Relaxed structures from a DFT study of these cases:
- a 2-atom Ru cluster on chlorinated monoclinic HfO2(-111), with 2.3 terminal Cl and 6.9 bridging Cl per nm²
- a single Ru adatom on chlorinated monoclinic HfO2(-111), with 2.3 terminal Cl and 6.9 bridging Cl per nm²
- a 3-atom Ru cluster on chlorinated monoclinic HfO2(-111), with 2.3 terminal Cl and 6.9 bridging Cl per nm²

They can include metastable forms and reference structures, such as a clean host or a free molecule. Learned potentials proposed many of the starting structures, and made any amorphous part.

A slab (Cl24Hf36O60Ru), relaxed in r2SCAN+rVV10 with the first 42 atoms held:
121
Lattice="11.8704 0 0 -4.9449 11.0328 0 0 0 29.8" pbc="T T F"
Cl 4.512 2.11 2
Cl -1.093 5.788 2
Cl 5.172 9.465 2
Cl -0.351 2.509 2.469
Cl 5.914 6.186 2.469
Cl 0.309 9.864 2.469
Cl 7.945 3.608 2.684
Cl 2.34 7.286 2.684
Cl -3.266 10.963 2.684
Cl 7.888 0.628 2.99
Cl 2.283 4.305 2.99
Cl -3.322 7.983 2.99
O 10.39 0.468 4.191
Hf 9.594 2.335 4.177
O 4.785 4.146 4.191
Hf 3.989 6.013 4.177
O -0.82 7.824 4.191
Hf -1.616 9.69 4.177
Hf 3.752 2.41 4.281
Hf -1.853 6.087 4.281
Hf 4.412 9.765 4.281
O 4.139 0.48 4.472
O -1.466 4.158 4.472
O 4.8 7.835 4.472
Hf 6.124 0.074 4.666
Hf 0.519 3.752 4.666
Hf 6.784 7.429 4.666
O 1.78 2.051 4.76
O 8.045 5.728 4.76
O 2.44 9.406 4.76
Hf 0.452 0.42 4.874
Hf 6.717 4.098 4.874
Hf 1.112 7.776 4.874
O 5.896 2.092 5.122
O 0.29 5.77 5.122
O 6.556 9.447 5.122
O -0.585 2.196 5.509
O 5.681 5.874 5.509
O 0.076 9.551 5.509
O 8.383 2.891 5.671
O 2.778 6.569 5.671
O -2.828 10.246 5.671
O 3.773 2.911 6.364
O -1.857 6.607 6.396
O 4.426 10.281 6.404
O 6.628 0.193 6.746
O 1.007 3.849 6.732
O 7.281 7.552 6.759
O 0.218 0.277 6.989
O 6.504 3.971 6.98
O 0.887 7.659 6.98
Hf 5.453 2.025 7.256
Hf -0.186 5.725 7.292
Hf 6.106 9.38 7.305
O 4.188 0.416 7.464
O -1.412 4.086 7.464
O 4.85 7.762 7.454
Hf -0.276 2.307 7.612
Hf 5.989 5.998 7.627
Hf 0.38 9.679 7.61
Hf 8.527 3.485 7.67
Hf 2.909 7.153 7.675
Hf -2.696 10.813 7.682
O 9.674 1.688 7.849
O 4.065 5.373 7.836
O -1.539 9.053 7.831
Hf 2.803 3.76 7.923
Hf 8.428 0.058 7.989
Hf -2.789 7.44 8.004
O 1.753 1.796 8.278
O 8.006 5.503 8.315
O 2.401 9.185 8.298
O 1.609 5.592 8.445
O 7.25 1.915 8.518
O -3.988 9.275 8.559
O 4.547 2.883 8.832
O -1.1 6.55 8.913
O 5.14 10.167 8.927
O -0.102 2.886 9.64
O 0.553 10.3 9.63
O 6.122 6.594 9.666
O 8.87 3.612 9.754
O 3.224 7.279 9.757
O -2.408 10.926 9.774
O 2.428 3.644 9.988
O -3.24 7.365 10.109
O 7.987 0.027 10.17
Hf 1.563 1.675 10.38
Hf 7.828 5.392 10.432
Hf 2.169 9.024 10.403
O 6.495 3.768 10.455
O 0.185 0.11 10.618
Hf 7.763 2.054 10.578
Hf 2.062 5.63 10.58
O 0.861 7.401 10.575
Hf -3.469 9.356 10.711
Hf 4.519 3.387 10.832
O -1.454 9.019 10.798
O 9.749 1.655 10.862
O 4.081 5.297 10.871
O 3.507 1.658 11.022
Hf 5.105 10.72 11.012
Hf -1.32 3.489 11.111
O -2.081 5.328 11.12
Hf -1.101 7.072 11.051
Hf 4.846 7.12 11.119
Hf -0.679 10.83 11.105
O 3.983 8.98 11.276
Cl 6.472 8.875 12.25
Cl 5.962 1.569 12.267
Cl 6.464 5.83 12.611
Cl 0.952 9.587 12.621
Cl 0.432 2.638 12.7
Cl 8.568 3.357 12.777
Ru 1.508 4.776 12.799
Cl -2.667 10.862 12.784
Cl -2.713 7.752 12.921
Cl 2.839 6.795 12.958
Cl 3.535 3.583 13.25
Cl 9.422 0.106 13.332
Cl -0.286 6.13 13.303

A slab (Cl24Hf36O60Ru), relaxed in r2SCAN+rVV10 with the first 42 atoms held:
121
Lattice="11.8704 0 0 -4.9449 11.0328 0 0 0 29.8" pbc="T T F"
Cl 4.512 2.11 2
Cl -1.093 5.788 2
Cl 5.172 9.465 2
Cl -0.351 2.509 2.469
Cl 5.914 6.186 2.469
Cl 0.309 9.864 2.469
Cl 7.945 3.608 2.684
Cl 2.34 7.286 2.684
Cl -3.266 10.963 2.684
Cl 7.888 0.628 2.99
Cl 2.283 4.305 2.99
Cl -3.322 7.983 2.99
O 10.39 0.468 4.191
Hf 9.594 2.335 4.177
O 4.785 4.146 4.191
Hf 3.989 6.013 4.177
O -0.82 7.824 4.191
Hf -1.616 9.69 4.177
Hf 3.752 2.41 4.281
Hf -1.853 6.087 4.281
Hf 4.412 9.765 4.281
O 4.139 0.48 4.472
O -1.466 4.158 4.472
O 4.8 7.835 4.472
Hf 6.124 0.074 4.666
Hf 0.519 3.752 4.666
Hf 6.784 7.429 4.666
O 1.78 2.051 4.76
O 8.045 5.728 4.76
O 2.44 9.406 4.76
Hf 0.452 0.42 4.874
Hf 6.717 4.098 4.874
Hf 1.112 7.776 4.874
O 5.896 2.092 5.122
O 0.29 5.77 5.122
O 6.556 9.447 5.122
O -0.585 2.196 5.509
O 5.681 5.874 5.509
O 0.076 9.551 5.509
O 8.383 2.891 5.671
O 2.778 6.569 5.671
O -2.828 10.246 5.671
O -1.827 6.591 6.35
O 3.744 2.91 6.395
O 4.411 10.284 6.384
O 6.611 0.179 6.749
O 7.274 7.559 6.733
O 1.018 3.851 6.754
O 0.227 0.296 6.98
O 6.482 3.956 6.991
O 0.913 7.656 6.982
Hf -0.145 5.708 7.245
Hf 5.42 2.034 7.277
Hf 6.09 9.396 7.288
O 4.189 0.411 7.492
O -1.397 4.093 7.502
O 4.865 7.767 7.465
Hf -0.282 2.302 7.625
Hf 6.008 5.986 7.641
Hf 0.391 9.663 7.637
Hf 8.524 3.504 7.678
Hf 2.941 7.157 7.683
Hf -2.69 10.831 7.672
O 9.653 1.697 7.843
O 4.069 5.364 7.833
O -1.547 9.065 7.825
Hf -2.802 7.426 7.912
Hf 8.426 0.058 7.97
Hf 2.823 3.738 7.996
O 8.053 5.511 8.21
O 1.733 1.805 8.339
O 2.435 9.177 8.325
O 7.195 1.889 8.51
O 1.636 5.581 8.509
O -4.003 9.281 8.505
O -1.039 6.625 8.784
O 4.504 2.873 8.898
O 5.16 10.256 8.88
O -0.225 2.712 9.702
O 6.142 6.548 9.673
O 0.545 10.23 9.672
O 8.792 3.487 9.767
O 3.281 7.253 9.762
O -2.423 10.882 9.775
O -3.165 7.377 10.002
O 2.312 3.655 10.141
O 3.045 11.028 10.172
O 0.888 7.446 10.43
Hf 2.297 8.994 10.446
Hf 1.527 1.629 10.458
Hf 7.598 2.05 10.523
Hf 7.815 5.419 10.485
O 6.424 3.771 10.626
Hf 2.13 5.701 10.563
Hf -3.501 9.329 10.577
O -4.8 10.99 10.65
O -1.967 5.258 10.784
Hf -1.055 7.027 10.801
O 4.083 5.282 10.855
O -1.523 8.951 10.938
O 3.5 1.578 11.013
Hf 4.455 3.354 11.016
Hf 5.083 10.794 11.022
O 4.289 8.957 11.127
Hf -1.394 3.412 11.161
Hf -0.687 10.761 11.15
O 9.442 1.684 11.292
Hf 5 7.028 11.285
Cl 0.359 5.173 12.237
Cl 5.977 1.537 12.371
Cl 6.907 8.431 12.499
Cl 0.28 2.188 12.634
Cl 0.975 9.564 12.63
Cl 2.791 7.085 12.696
Ru 7.696 6.234 12.776
Cl -2.643 10.679 12.828
Cl 8.517 3.933 12.985
Cl 3.35 3.501 13.2
Cl -1.986 7.091 13.21
Cl 5.549 5.732 13.386
Cl 4.89 10.748 13.427

A slab (Cl24Hf36O60Ru), relaxed in PBEsol with the first 42 atoms held:
121
Lattice="11.8704 0 0 -4.9449 11.0328 0 0 0 29.8" pbc="T T F"
Cl 4.512 2.11 2
Cl -1.093 5.788 2
Cl 5.172 9.465 2
Cl -0.351 2.509 2.469
Cl 5.914 6.186 2.469
Cl 0.309 9.864 2.469
Cl 7.945 3.608 2.684
Cl 2.34 7.286 2.684
Cl -3.266 10.963 2.684
Cl 7.888 0.628 2.99
Cl 2.283 4.305 2.99
Cl -3.322 7.983 2.99
O 10.39 0.468 4.191
Hf 9.594 2.335 4.177
O 4.785 4.146 4.191
Hf 3.989 6.013 4.177
O -0.82 7.824 4.191
Hf -1.616 9.69 4.177
Hf 3.752 2.41 4.281
Hf -1.853 6.087 4.281
Hf 4.412 9.765 4.281
O 4.139 0.48 4.472
O -1.466 4.158 4.472
O 4.8 7.835 4.472
Hf 6.124 0.074 4.666
Hf 0.519 3.752 4.666
Hf 6.784 7.429 4.666
O 1.78 2.051 4.76
O 8.045 5.728 4.76
O 2.44 9.406 4.76
Hf 0.452 0.42 4.874
Hf 6.717 4.098 4.874
Hf 1.112 7.776 4.874
O 5.896 2.092 5.122
O 0.29 5.77 5.122
O 6.556 9.447 5.122
O -0.585 2.196 5.509
O 5.681 5.874 5.509
O 0.076 9.551 5.509
O 8.383 2.891 5.671
O 2.778 6.569 5.671
O -2.828 10.246 5.671
O 3.741 2.907 6.397
O -1.827 6.585 6.351
O 4.409 10.278 6.386
O 7.27 7.557 6.735
O 6.605 0.177 6.75
O 1.015 3.849 6.757
O 0.226 0.294 6.977
O 6.48 3.954 6.988
O 0.913 7.655 6.979
Hf -0.149 5.703 7.24
Hf 5.413 2.027 7.272
Hf 6.085 9.391 7.286
O 4.184 0.405 7.494
O -1.401 4.088 7.504
O 4.862 7.762 7.467
Hf -0.282 2.302 7.625
Hf 6.01 5.986 7.642
Hf 0.392 9.663 7.637
Hf 8.518 3.497 7.677
Hf 2.936 7.151 7.683
Hf -2.697 10.822 7.673
O 9.652 1.694 7.837
O 4.069 5.361 7.833
O -1.548 9.061 7.822
Hf -2.804 7.424 7.914
Hf 8.427 0.056 7.974
Hf 2.823 3.737 8.002
O 8.052 5.505 8.212
O 1.725 1.799 8.343
O 2.428 9.175 8.326
O 7.194 1.887 8.504
O 1.639 5.581 8.508
O -4.003 9.277 8.506
O -1.041 6.619 8.783
O 4.496 2.862 8.898
O 5.156 10.248 8.882
O -0.242 2.695 9.706
O 6.138 6.538 9.67
O 0.534 10.217 9.675
O 8.794 3.473 9.765
O 3.286 7.258 9.765
O -2.419 10.874 9.778
O -3.162 7.371 9.998
O 2.306 3.651 10.143
O 3.041 11.031 10.169
O 0.884 7.441 10.434
Hf 2.287 8.99 10.446
Hf 1.515 1.615 10.457
Hf 7.589 2.05 10.521
Hf 7.806 5.408 10.484
O 6.415 3.764 10.626
Hf 2.129 5.7 10.563
Hf -3.502 9.32 10.585
O -4.804 10.982 10.651
O -1.975 5.246 10.778
Hf -1.064 7.016 10.797
O 4.08 5.283 10.856
O 3.479 1.576 11.035
Hf 4.443 3.35 11.014
O -1.528 8.943 10.964
Hf 5.077 10.799 11.023
Hf -1.403 3.404 11.166
O 4.269 8.97 11.155
Hf -0.695 10.759 11.152
O 9.416 1.685 11.341
Hf 4.994 7.035 11.281
Cl 0.345 5.18 12.227
Cl 5.953 1.529 12.354
Cl 6.904 8.412 12.499
Cl 0.299 2.212 12.624
Cl 0.981 9.572 12.623
Cl 2.776 7.081 12.678
Ru 7.67 6.246 12.764
Cl -2.672 10.672 12.808
Cl 8.47 3.974 12.96
Cl 3.38 3.52 13.203
Cl -2.03 7.051 13.19
Cl 5.533 5.772 13.376
Cl 5.019 10.74 13.421

A slab (Cl24Hf36O60Ru), relaxed in rev-vdW-DF2 with the first 42 atoms held:
121
Lattice="11.8704 0 0 -4.9449 11.0328 0 0 0 29.8" pbc="T T F"
Cl 4.512 2.11 2
Cl -1.093 5.788 2
Cl 5.172 9.465 2
Cl -0.351 2.509 2.469
Cl 5.914 6.186 2.469
Cl 0.309 9.864 2.469
Cl 7.945 3.608 2.684
Cl 2.34 7.286 2.684
Cl -3.266 10.963 2.684
Cl 7.888 0.628 2.99
Cl 2.283 4.305 2.99
Cl -3.322 7.983 2.99
O 10.39 0.468 4.191
Hf 9.594 2.335 4.177
O 4.785 4.146 4.191
Hf 3.989 6.013 4.177
O -0.82 7.824 4.191
Hf -1.616 9.69 4.177
Hf 3.752 2.41 4.281
Hf -1.853 6.087 4.281
Hf 4.412 9.765 4.281
O 4.139 0.48 4.472
O -1.466 4.158 4.472
O 4.8 7.835 4.472
Hf 6.124 0.074 4.666
Hf 0.519 3.752 4.666
Hf 6.784 7.429 4.666
O 1.78 2.051 4.76
O 8.045 5.728 4.76
O 2.44 9.406 4.76
Hf 0.452 0.42 4.874
Hf 6.717 4.098 4.874
Hf 1.112 7.776 4.874
O 5.896 2.092 5.122
O 0.29 5.77 5.122
O 6.556 9.447 5.122
O -0.585 2.196 5.509
O 5.681 5.874 5.509
O 0.076 9.551 5.509
O 8.383 2.891 5.671
O 2.778 6.569 5.671
O -2.828 10.246 5.671
O 3.739 2.916 6.415
O -1.829 6.595 6.366
O 4.407 10.287 6.401
O 7.276 7.559 6.749
O 6.61 0.18 6.764
O 1.02 3.851 6.77
O 0.224 0.295 6.994
O 6.477 3.955 7.007
O 0.91 7.655 6.997
Hf 5.415 2.033 7.298
Hf -0.148 5.708 7.262
Hf 6.085 9.397 7.311
O 4.179 0.408 7.503
O -1.405 4.091 7.516
O 4.857 7.764 7.477
Hf -0.282 2.304 7.645
Hf 8.515 3.496 7.701
Hf 6.01 5.988 7.665
Hf 2.933 7.149 7.706
Hf 0.392 9.665 7.659
Hf -2.699 10.823 7.694
O 9.652 1.692 7.862
O 4.07 5.359 7.863
Hf -2.805 7.419 7.941
O -1.548 9.059 7.851
Hf 8.425 0.052 8
Hf 2.823 3.731 8.032
O 8.051 5.504 8.244
O 1.727 1.802 8.372
O 2.427 9.174 8.356
O 7.187 1.883 8.543
O 1.631 5.576 8.547
O -4.01 9.276 8.544
O -1.041 6.61 8.824
O 4.499 2.853 8.944
O 5.156 10.241 8.921
O -0.244 2.702 9.742
O 6.136 6.551 9.711
O 0.532 10.232 9.711
O 8.792 3.472 9.806
O 3.286 7.256 9.801
O -2.421 10.879 9.815
O -3.169 7.369 10.045
O 2.303 3.649 10.199
O 3.04 11.025 10.22
Hf 1.513 1.621 10.5
Hf 7.802 5.416 10.539
O 0.882 7.444 10.48
Hf 2.289 8.992 10.49
Hf 7.581 2.046 10.567
Hf 2.124 5.7 10.612
Hf -3.508 9.322 10.629
O 6.414 3.769 10.693
O -4.808 10.986 10.709
O -1.977 5.245 10.843
O 4.082 5.281 10.914
Hf -1.064 7.016 10.852
O -1.527 8.945 11.001
O 3.478 1.572 11.1
Hf 4.441 3.347 11.092
Hf 5.072 10.795 11.093
Hf -1.396 3.4 11.228
O 4.275 8.959 11.208
Hf -0.686 10.757 11.217
Hf 5.005 7.03 11.349
O 9.414 1.683 11.391
Cl 0.357 5.169 12.303
Cl 5.977 1.532 12.445
Cl 6.907 8.435 12.575
Cl 0.3 2.186 12.698
Cl 0.987 9.559 12.695
Ru 7.697 6.242 12.842
Cl 2.785 7.07 12.759
Cl -2.642 10.656 12.904
Cl 8.514 3.951 13.074
Cl 3.375 3.505 13.294
Cl -1.982 7.083 13.281
Cl 5.547 5.749 13.466
Cl 4.935 10.742 13.506

A slab (Cl24Hf36O60Ru2, net moment 2 μB), relaxed in r2SCAN+rVV10 with the first 42 atoms held:
122
Lattice="11.8704 0 0 -4.9449 11.0328 0 0 0 29.8" pbc="T T F"
Cl 4.512 2.11 2
Cl -1.093 5.788 2
Cl 5.172 9.465 2
Cl -0.351 2.509 2.469
Cl 5.914 6.186 2.469
Cl 0.309 9.864 2.469
Cl 7.945 3.608 2.684
Cl 2.34 7.286 2.684
Cl -3.266 10.963 2.684
Cl 7.888 0.628 2.99
Cl 2.283 4.305 2.99
Cl -3.322 7.983 2.99
O 10.39 0.468 4.191
Hf 9.594 2.335 4.177
O 4.785 4.146 4.191
Hf 3.989 6.013 4.177
O -0.82 7.824 4.191
Hf -1.616 9.69 4.177
Hf 3.752 2.41 4.281
Hf -1.853 6.087 4.281
Hf 4.412 9.765 4.281
O 4.139 0.48 4.472
O -1.466 4.158 4.472
O 4.8 7.835 4.472
Hf 6.124 0.074 4.666
Hf 0.519 3.752 4.666
Hf 6.784 7.429 4.666
O 1.78 2.051 4.76
O 8.045 5.728 4.76
O 2.44 9.406 4.76
Hf 0.452 0.42 4.874
Hf 6.717 4.098 4.874
Hf 1.112 7.776 4.874
O 5.896 2.092 5.122
O 0.29 5.77 5.122
O 6.556 9.447 5.122
O -0.585 2.196 5.509
O 5.681 5.874 5.509
O 0.076 9.551 5.509
O 8.383 2.891 5.671
O 2.778 6.569 5.671
O -2.828 10.246 5.671
O 3.748 2.914 6.387
O -1.829 6.604 6.359
O 4.421 10.278 6.385
O 6.615 0.182 6.741
O 1.019 3.855 6.746
O 7.276 7.563 6.746
O 0.227 0.295 6.979
O 6.477 3.95 6.994
O 0.907 7.658 6.984
Hf 5.438 2.022 7.256
Hf -0.155 5.716 7.251
Hf 6.096 9.39 7.296
O 4.189 0.41 7.459
O -1.398 4.09 7.482
O 4.86 7.763 7.46
Hf -0.286 2.303 7.622
Hf 0.386 9.67 7.641
Hf 8.526 3.503 7.675
Hf 6.003 5.987 7.653
Hf 2.939 7.16 7.685
Hf -2.685 10.839 7.668
O 9.664 1.688 7.849
O 4.061 5.355 7.834
O -1.546 9.066 7.844
Hf -2.803 7.421 7.935
Hf 8.437 0.049 7.969
Hf 2.805 3.739 7.97
O 8.061 5.504 8.209
O 1.724 1.815 8.326
O 2.422 9.19 8.312
O 7.209 1.882 8.492
O 1.626 5.58 8.498
O -3.981 9.301 8.51
O -1.052 6.6 8.816
O 4.468 2.807 8.884
O 5.162 10.217 8.895
O -0.221 2.758 9.701
O 6.138 6.508 9.658
O 0.536 10.271 9.676
O 8.824 3.486 9.754
O 3.236 7.276 9.762
O -2.372 10.957 9.789
O -3.18 7.38 10.036
O 2.311 3.658 10.142
O 8.015 0.001 10.156
Hf 2.273 9.019 10.432
Hf 1.525 1.656 10.455
Hf 7.642 2.033 10.506
O 6.425 3.728 10.499
Hf 7.76 5.399 10.473
Hf 2.112 5.721 10.542
O 0.872 7.445 10.477
Hf -3.474 9.357 10.567
O -4.783 11.018 10.649
O 4.062 5.27 10.798
Hf -1.089 7.03 10.845
Hf 4.479 3.362 10.898
O -2.035 5.269 10.857
O -1.499 8.972 10.906
Hf 5.089 10.757 11.061
O 3.435 1.653 11.24
Hf -1.394 3.424 11.161
O 4.18 8.972 11.234
Hf -0.696 10.798 11.181
O 9.489 1.675 11.284
Hf 4.993 7.016 11.345
Cl 0.328 5.175 12.238
Cl 6.027 1.451 12.293
Cl 6.918 8.479 12.388
Cl 0.371 2.228 12.643
Cl 0.972 9.502 12.631
Ru 7.477 6.2 12.815
Cl 2.818 6.904 12.807
Cl 8.331 3.893 12.931
Cl -2.603 10.597 12.875
Cl -2.089 7.085 13.225
Cl 4.187 3.817 13.374
Cl 4.981 10.822 13.45
Ru 5.27 5.926 13.69
Cl 5.647 7.593 15.166

A slab (Cl24Hf36O60Ru2, net moment 2 μB), relaxed in PBEsol with the first 42 atoms held:
122
Lattice="11.8704 0 0 -4.9449 11.0328 0 0 0 29.8" pbc="T T F"
Cl 4.512 2.11 2
Cl -1.093 5.788 2
Cl 5.172 9.465 2
Cl -0.351 2.509 2.469
Cl 5.914 6.186 2.469
Cl 0.309 9.864 2.469
Cl 7.945 3.608 2.684
Cl 2.34 7.286 2.684
Cl -3.266 10.963 2.684
Cl 7.888 0.628 2.99
Cl 2.283 4.305 2.99
Cl -3.322 7.983 2.99
O 10.39 0.468 4.191
Hf 9.594 2.335 4.177
O 4.785 4.146 4.191
Hf 3.989 6.013 4.177
O -0.82 7.824 4.191
Hf -1.616 9.69 4.177
Hf 3.752 2.41 4.281
Hf -1.853 6.087 4.281
Hf 4.412 9.765 4.281
O 4.139 0.48 4.472
O -1.466 4.158 4.472
O 4.8 7.835 4.472
Hf 6.124 0.074 4.666
Hf 0.519 3.752 4.666
Hf 6.784 7.429 4.666
O 1.78 2.051 4.76
O 8.045 5.728 4.76
O 2.44 9.406 4.76
Hf 0.452 0.42 4.874
Hf 6.717 4.098 4.874
Hf 1.112 7.776 4.874
O 5.896 2.092 5.122
O 0.29 5.77 5.122
O 6.556 9.447 5.122
O -0.585 2.196 5.509
O 5.681 5.874 5.509
O 0.076 9.551 5.509
O 8.383 2.891 5.671
O 2.778 6.569 5.671
O -2.828 10.246 5.671
O 3.745 2.91 6.39
O -1.83 6.599 6.362
O 4.42 10.271 6.387
O 6.61 0.179 6.741
O 1.016 3.852 6.75
O 7.273 7.559 6.749
O 0.226 0.292 6.977
O 6.477 3.949 6.991
O 0.907 7.656 6.983
Hf -0.16 5.71 7.247
Hf 5.431 2.016 7.25
Hf 6.092 9.384 7.293
O 4.186 0.405 7.465
O -1.4 4.085 7.486
O 4.858 7.759 7.468
Hf -0.284 2.301 7.622
Hf 0.388 9.67 7.64
Hf 8.52 3.492 7.671
Hf 6.005 5.987 7.655
Hf 2.933 7.153 7.686
Hf -2.692 10.831 7.669
O 9.662 1.685 7.839
O 4.059 5.353 7.827
O -1.547 9.064 7.84
Hf -2.803 7.422 7.939
Hf 8.439 0.046 7.972
Hf 2.805 3.738 7.978
O 8.062 5.498 8.213
O 1.718 1.807 8.332
O 2.416 9.187 8.313
O 7.208 1.878 8.486
O 1.625 5.579 8.497
O -3.98 9.297 8.511
O -1.053 6.599 8.816
O 4.463 2.804 8.882
O 5.158 10.215 8.894
O -0.237 2.732 9.705
O 6.137 6.49 9.659
O 0.526 10.256 9.678
O 8.826 3.471 9.75
O 3.232 7.277 9.767
O -2.37 10.95 9.794
O -3.181 7.373 10.037
O 2.299 3.649 10.144
O 8.011 -0.001 10.153
Hf 2.263 9.013 10.432
Hf 1.518 1.642 10.459
Hf 7.633 2.028 10.503
O 6.42 3.721 10.491
Hf 7.76 5.377 10.456
Hf 2.105 5.716 10.545
O 0.865 7.439 10.489
Hf -3.475 9.35 10.578
O -4.789 11.003 10.655
O -2.04 5.254 10.848
O 4.052 5.265 10.786
Hf -1.098 7.019 10.843
Hf 4.474 3.358 10.895
O -1.503 8.963 10.934
Hf 5.08 10.756 11.061
Hf -1.401 3.41 11.163
Hf -0.702 10.795 11.181
O 3.424 1.654 11.259
O 9.46 1.672 11.329
Hf 4.981 7.014 11.34
O 4.164 8.976 11.254
Cl 0.308 5.176 12.232
Cl 6.008 1.446 12.278
Cl 6.922 8.446 12.399
Cl 0.368 2.24 12.633
Cl 0.977 9.513 12.625
Ru 7.471 6.202 12.807
Cl 2.813 6.875 12.796
Cl -2.636 10.597 12.85
Cl 8.285 3.927 12.908
Cl -2.129 7.047 13.216
Cl 4.299 3.858 13.368
Cl 5.102 10.808 13.44
Ru 5.285 5.963 13.667
Cl 5.544 7.624 15.141

A slab (Cl24Hf36O60Ru2, net moment 2 μB), relaxed in rev-vdW-DF2 with the first 42 atoms held:
122
Lattice="11.8704 0 0 -4.9449 11.0328 0 0 0 29.8" pbc="T T F"
Cl 4.512 2.11 2
Cl -1.093 5.788 2
Cl 5.172 9.465 2
Cl -0.351 2.509 2.469
Cl 5.914 6.186 2.469
Cl 0.309 9.864 2.469
Cl 7.945 3.608 2.684
Cl 2.34 7.286 2.684
Cl -3.266 10.963 2.684
Cl 7.888 0.628 2.99
Cl 2.283 4.305 2.99
Cl -3.322 7.983 2.99
O 10.39 0.468 4.191
Hf 9.594 2.335 4.177
O 4.785 4.146 4.191
Hf 3.989 6.013 4.177
O -0.82 7.824 4.191
Hf -1.616 9.69 4.177
Hf 3.752 2.41 4.281
Hf -1.853 6.087 4.281
Hf 4.412 9.765 4.281
O 4.139 0.48 4.472
O -1.466 4.158 4.472
O 4.8 7.835 4.472
Hf 6.124 0.074 4.666
Hf 0.519 3.752 4.666
Hf 6.784 7.429 4.666
O 1.78 2.051 4.76
O 8.045 5.728 4.76
O 2.44 9.406 4.76
Hf 0.452 0.42 4.874
Hf 6.717 4.098 4.874
Hf 1.112 7.776 4.874
O 5.896 2.092 5.122
O 0.29 5.77 5.122
O 6.556 9.447 5.122
O -0.585 2.196 5.509
O 5.681 5.874 5.509
O 0.076 9.551 5.509
O 8.383 2.891 5.671
O 2.778 6.569 5.671
O -2.828 10.246 5.671
O 3.744 2.918 6.406
O -1.832 6.61 6.377
O 4.417 10.28 6.402
O 6.616 0.183 6.755
O 1.02 3.854 6.762
O 7.278 7.563 6.763
O 0.224 0.293 6.994
O 6.474 3.95 7.011
O 0.903 7.656 7
Hf 5.433 2.022 7.275
Hf -0.159 5.716 7.27
Hf 6.092 9.39 7.318
O 4.182 0.408 7.476
O -1.405 4.088 7.496
O 4.853 7.761 7.475
Hf -0.284 2.303 7.643
Hf 8.518 3.491 7.697
Hf 6.004 5.989 7.68
Hf 2.93 7.153 7.709
Hf 0.388 9.672 7.665
Hf -2.694 10.832 7.691
O 9.663 1.683 7.869
O 4.061 5.351 7.86
O -1.546 9.062 7.871
Hf 8.437 0.041 8
Hf 2.803 3.733 8.004
Hf -2.805 7.417 7.968
O 8.062 5.497 8.242
O 2.415 9.187 8.344
O 1.719 1.81 8.359
O 7.2 1.874 8.527
O 1.618 5.574 8.534
O -3.987 9.297 8.549
O 4.465 2.795 8.926
O -1.056 6.584 8.857
O 5.159 10.205 8.934
O -0.236 2.744 9.741
O 6.135 6.506 9.696
O 0.526 10.27 9.718
O 8.826 3.474 9.79
O 3.235 7.278 9.798
O -2.37 10.955 9.831
O -3.187 7.373 10.084
O 2.3 3.65 10.192
O 3.066 11.026 10.205
Hf 1.517 1.649 10.503
Hf 7.755 5.387 10.508
O 0.861 7.442 10.528
Hf 2.264 9.014 10.481
Hf 7.631 2.025 10.553
O 6.419 3.726 10.557
Hf 2.104 5.718 10.593
Hf -3.482 9.353 10.62
O -4.792 11.01 10.712
O 4.059 5.268 10.845
O -2.043 5.256 10.919
Hf -1.098 7.02 10.903
Hf 4.47 3.355 10.957
O -1.505 8.966 10.974
Hf 5.079 10.751 11.133
Hf -1.393 3.411 11.224
Hf -0.694 10.796 11.248
O 3.421 1.649 11.321
O 4.168 8.966 11.315
O 9.468 1.67 11.372
Hf 4.994 7.01 11.416
Cl 0.325 5.167 12.307
Cl 6.031 1.449 12.368
Cl 6.931 8.468 12.474
Cl 0.38 2.222 12.708
Cl 0.978 9.498 12.698
Ru 7.487 6.186 12.883
Cl 2.802 6.892 12.858
Cl -2.603 10.585 12.95
Cl 8.326 3.891 13.011
Cl -2.077 7.072 13.304
Cl 4.217 3.832 13.441
Cl 5.019 10.818 13.527
Ru 5.29 5.937 13.76
Cl 5.573 7.617 15.245
